Relaxed surfaces of AlLaN2 (I-42d)

Miller indices refer to the conventional cell with roughly a = 5.6 Å, c = 7.0 Å. A slab's termination, or an adsorbate's site, needn't be the most stable one. Unless it was free, the lattice is the bulk crystal's, which may come from another functional.

A (101) slab (12 Al, 12 La and 24 N atoms), relaxed in r2SCAN with the first 18 atoms held:
48
Lattice="5.363 0 0 0.4045 9.5111 0 0 0 28.9071" pbc="T T F"
N 1.198 0.38 12.242
N 4.082 5.135 12.242
La 3.491 1.135 12.795
La 1.011 5.891 12.795
N 1.862 3.749 13.701
N 4.745 8.505 13.701
Al 3.693 4.265 13.901
Al 1.214 9.021 13.901
N 4.543 2.643 14.454
N 2.064 7.399 14.454
Al 1.011 2.639 15.006
Al 3.895 7.394 15.006
N 1.401 0.777 15.206
N 4.284 5.532 15.206
La 3.693 1.013 16.112
La 1.214 5.768 16.112
N 1.603 3.386 16.665
N 4.487 8.142 16.665
N 3.907 1.105 7.785
La 0.153 2.575 7.966
La 3.704 8.386 8.356
Al 3.248 1.569 9.499
N 4.402 6.345 9.539
N 1.39 1.549 9.603
Al 0.842 6.389 9.672
N 1.696 7.993 9.685
N 4.157 3.118 9.958
Al 3.584 4.821 10.428
Al 0.594 0.037 10.456
N 4.022 0.058 10.482
N 1.718 5.051 10.5
La 0.726 2.961 11.472
La 3.48 7.627 11.642
La 3.897 4.168 17.189
La 1.441 8.809 17.371
N 2.425 6.67 18.212
N 4.722 2.169 18.294
Al 1.248 2.553 18.379
Al 4.226 7.277 18.383
N 5.045 5.596 18.753
N 2.038 0.879 18.852
Al 1.432 5.469 19.14
Al 3.827 0.842 19.365
N 5.085 8.657 19.398
N 1.979 3.818 19.676
La 4.231 3.645 20.505
La 0.805 0.108 20.857
N 4.425 1.489 21.071

A (102) slab (14 Al, 14 La and 28 N atoms), relaxed in r2SCAN with the first 24 atoms held:
56
Lattice="5.5616 0 0 0 13.3008 0 0 0 25.2757" pbc="T T F"
N 1.39 8.358 10.869
La 2.781 2.999 11.113
N 0.946 4.662 11.113
La 2.781 6.324 11.113
Al 2.781 9.649 11.113
N 1.835 11.312 11.113
Al 2.781 12.975 11.113
N 1.39 0.965 11.357
N 4.171 12.683 12.394
Al 0 0.673 12.638
N 4.616 2.336 12.638
Al 0 3.999 12.638
La 0 7.324 12.638
N 3.727 8.986 12.638
La 0 10.649 12.638
N 4.171 5.29 12.882
N 1.39 3.707 13.919
N 0.946 0.011 14.163
La 2.781 1.673 14.163
Al 2.781 4.998 14.163
N 1.835 6.661 14.163
Al 2.781 8.324 14.163
La 2.781 11.649 14.163
N 1.39 9.614 14.406
La 2.668 10.99 7.933
N 1.336 12.843 7.975
La 2.722 7.677 8.135
N 1.125 9.409 8.18
N 1.957 2.572 8.419
Al 2.609 4.242 8.39
Al 2.441 0.85 8.462
N 1.594 5.737 8.462
N 4.184 4.215 9.297
La 5.449 2.182 9.464
Al 0.027 5.461 9.546
N 3.774 0.344 9.583
Al 0.001 8.688 9.578
N 4.61 7.06 9.677
N 4.113 9.936 9.739
La 5.539 11.961 9.658
N 4.113 8.037 15.537
La 5.539 6.012 15.618
N 4.61 10.913 15.599
N 3.774 4.328 15.693
Al 0.001 9.285 15.698
Al 0.027 12.512 15.73
La 5.449 2.49 15.812
N 4.184 0.457 15.978
Al 2.441 3.822 16.814
N 1.594 12.236 16.814
Al 2.609 0.43 16.886
N 1.957 2.1 16.857
N 1.125 8.564 17.096
La 2.722 10.296 17.141
N 1.336 5.129 17.3
La 2.668 6.983 17.343
